Relaxed surfaces of CoSi4 (I4/mmm)

Miller indices refer to the conventional cell with roughly a = 3.7 Å, c = 10.1 Å. A slab's termination, or an adsorbate's site, needn't be the most stable one. Unless it was free, the lattice is the bulk crystal's, which may come from another functional.

A (112) slab (6 Co and 24 Si atoms), relaxed in r2SCAN:
30
Lattice="5.2611 0 0 0 5.6775 0 0 0 26.7661" pbc="T T F"
Si 1.45 1.652 7.114
Si 3.811 1.652 7.114
Co 0 0.02 7.651
Si 1.262 3.859 8.063
Si 3.999 3.859 8.063
Si 1.358 0.557 9.321
Si 3.903 0.557 9.321
Co 2.631 4.435 9.913
Si 1.26 2.681 10.361
Si 4.001 2.681 10.361
Si 1.349 5.003 11.704
Si 3.912 5.003 11.704
Co 0 3.235 12.214
Si 1.299 1.437 12.773
Si 3.962 1.437 12.773
Si 1.331 3.824 13.993
Si 3.93 3.824 13.993
Co 2.631 2.026 14.552
Si 1.282 0.258 15.062
Si 3.979 0.258 15.062
Si 1.37 2.58 16.405
Si 3.891 2.58 16.405
Co 0 0.826 16.853
Si 1.272 4.704 17.445
Si 3.989 4.704 17.445
Si 1.368 1.402 18.703
Si 3.893 1.402 18.703
Co 2.631 5.241 19.115
Si 1.18 3.609 19.652
Si 4.081 3.609 19.652

A (101) slab (8 Co and 32 Si atoms), relaxed in r2SCAN:
40
Lattice="5.6775 0 0 2.4377 7.0297 0 0 0 27.0487" pbc="T T F"
Si 3.163 3.51 7.046
Si 3.971 5.842 7.037
Si 5.082 2.219 7.831
Si 6.287 5.642 7.787
Co 5.654 0.012 8.282
Co 1.246 3.497 8.325
Si 1.713 1.36 8.718
Si 2.925 4.898 9.005
Si 3.841 0.599 9.472
Si 5.116 4.153 9.539
Si 1.747 3.211 10.482
Si 3.023 6.942 10.457
Si 3.87 2.582 11.328
Si 5.094 6.111 11.301
Co 4.456 0.416 11.756
Co 5.677 3.935 11.788
Si 6.23 1.769 12.21
Si 7.439 5.293 12.249
Si 2.643 1.025 13.023
Si 3.869 4.572 13.027
Si 5.023 0.204 13.983
Si 6.25 3.752 13.987
Si 2.663 3.008 14.801
Si 3.892 6.513 14.762
Co 3.215 0.841 15.222
Co 4.437 4.361 15.254
Si 5.023 2.194 15.683
Si 6.236 5.695 15.71
Si 1.469 1.566 16.528
Si 2.63 4.865 16.553
Si 3.776 0.623 17.472
Si 5.052 4.178 17.538
Si 2.728 6.908 18.005
Si 1.502 3.416 18.292
Co 1.97 1.279 18.685
Co 3.239 4.765 18.728
Si 3.811 2.557 19.179
Si 5.044 6.165 19.223
Si 5.73 1.266 19.964
Si 7.36 5.964 19.973

A (100) slab (12 Co and 48 Si atoms), relaxed in r2SCAN:
60
Lattice="7.4404 0 0 0 10.0626 0 0 0 23.3205" pbc="T T F"
Si 2.424 3.89 6.875
Si 5.01 3.895 6.88
Si 1.292 6.164 6.864
Si 6.13 6.162 6.866
Co 7.435 0.03 7.011
Si 1.886 1.396 7.006
Si 5.545 1.396 7.013
Si 1.827 8.673 6.966
Si 5.603 8.678 6.963
Co 3.715 10.008 7.008
Si 7.435 1.38 8.74
Si 0 8.721 8.741
Si 3.713 8.672 8.728
Si 3.716 1.332 8.751
Co 1.855 5.028 8.887
Co 5.574 5.03 8.899
Si 7.435 6.342 8.94
Si 3.715 3.708 8.963
Si 7.434 3.714 9.029
Si 3.715 6.336 9.021
Si 1.856 8.734 10.583
Si 5.58 8.738 10.589
Co 3.715 10.045 10.63
Co 0.001 10.055 10.63
Si 1.809 3.677 10.723
Si 5.619 3.683 10.736
Si 1.89 6.371 10.729
Si 5.543 6.368 10.74
Si 1.861 1.32 10.781
Si 5.576 1.323 10.773
Si 3.719 1.32 12.541
Si 7.435 1.324 12.544
Si 3.719 6.34 12.547
Si 3.779 8.708 12.486
Si 7.384 8.716 12.484
Si 7.432 3.69 12.589
Co 1.855 5.018 12.586
Co 5.575 5.014 12.62
Si 7.431 6.349 12.616
Si 3.722 3.684 12.664
Si 1.86 8.728 14.172
Si 5.581 8.752 14.189
Co 0.006 10.037 14.339
Co 3.714 10.031 14.339
Si 5.579 3.642 14.523
Si 1.86 3.674 14.478
Si 1.856 6.376 14.462
Si 5.583 6.413 14.504
Si 1.853 1.325 14.562
Si 5.583 1.254 14.749
Co 1.858 5.032 16.208
Co 5.581 5.064 16.24
Si 0.023 6.424 16.247
Si 3.671 1.165 16.347
Si 0.008 3.744 16.29
Si 3.71 3.744 16.271
Si 3.696 6.416 16.263
Si 3.107 8.849 16.33
Si 0.615 8.855 16.328
Si 0.037 1.163 16.363

A (001) slab (6 Co and 24 Si atoms), relaxed in r2SCAN:
30
Lattice="5.2611 0 0 0 5.2611 0 0 0 26.7609" pbc="T T F"
Si 1.183 1.185 6.944
Si 4.07 1.185 6.944
Si 1.183 4.073 6.944
Si 4.07 4.073 6.944
Co 2.627 2.629 8.092
Co 5.257 5.26 8.607
Si 1.355 1.357 9.633
Si 3.898 1.357 9.633
Si 1.355 3.901 9.633
Si 3.898 3.901 9.633
Si 1.332 1.335 12.032
Si 3.921 1.335 12.032
Si 1.332 3.924 12.032
Si 3.921 3.924 12.032
Co 5.257 2.629 13.374
Co 2.627 5.26 13.374
Si 1.332 1.335 14.715
Si 3.921 1.335 14.715
Si 1.332 3.924 14.715
Si 3.921 3.924 14.715
Si 1.355 1.357 17.114
Si 3.898 1.357 17.114
Si 1.355 3.901 17.114
Si 3.898 3.901 17.114
Co 5.257 5.26 18.141
Co 2.627 2.629 18.655
Si 1.183 1.185 19.803
Si 4.07 1.185 19.803
Si 1.183 4.073 19.803
Si 4.07 4.073 19.803
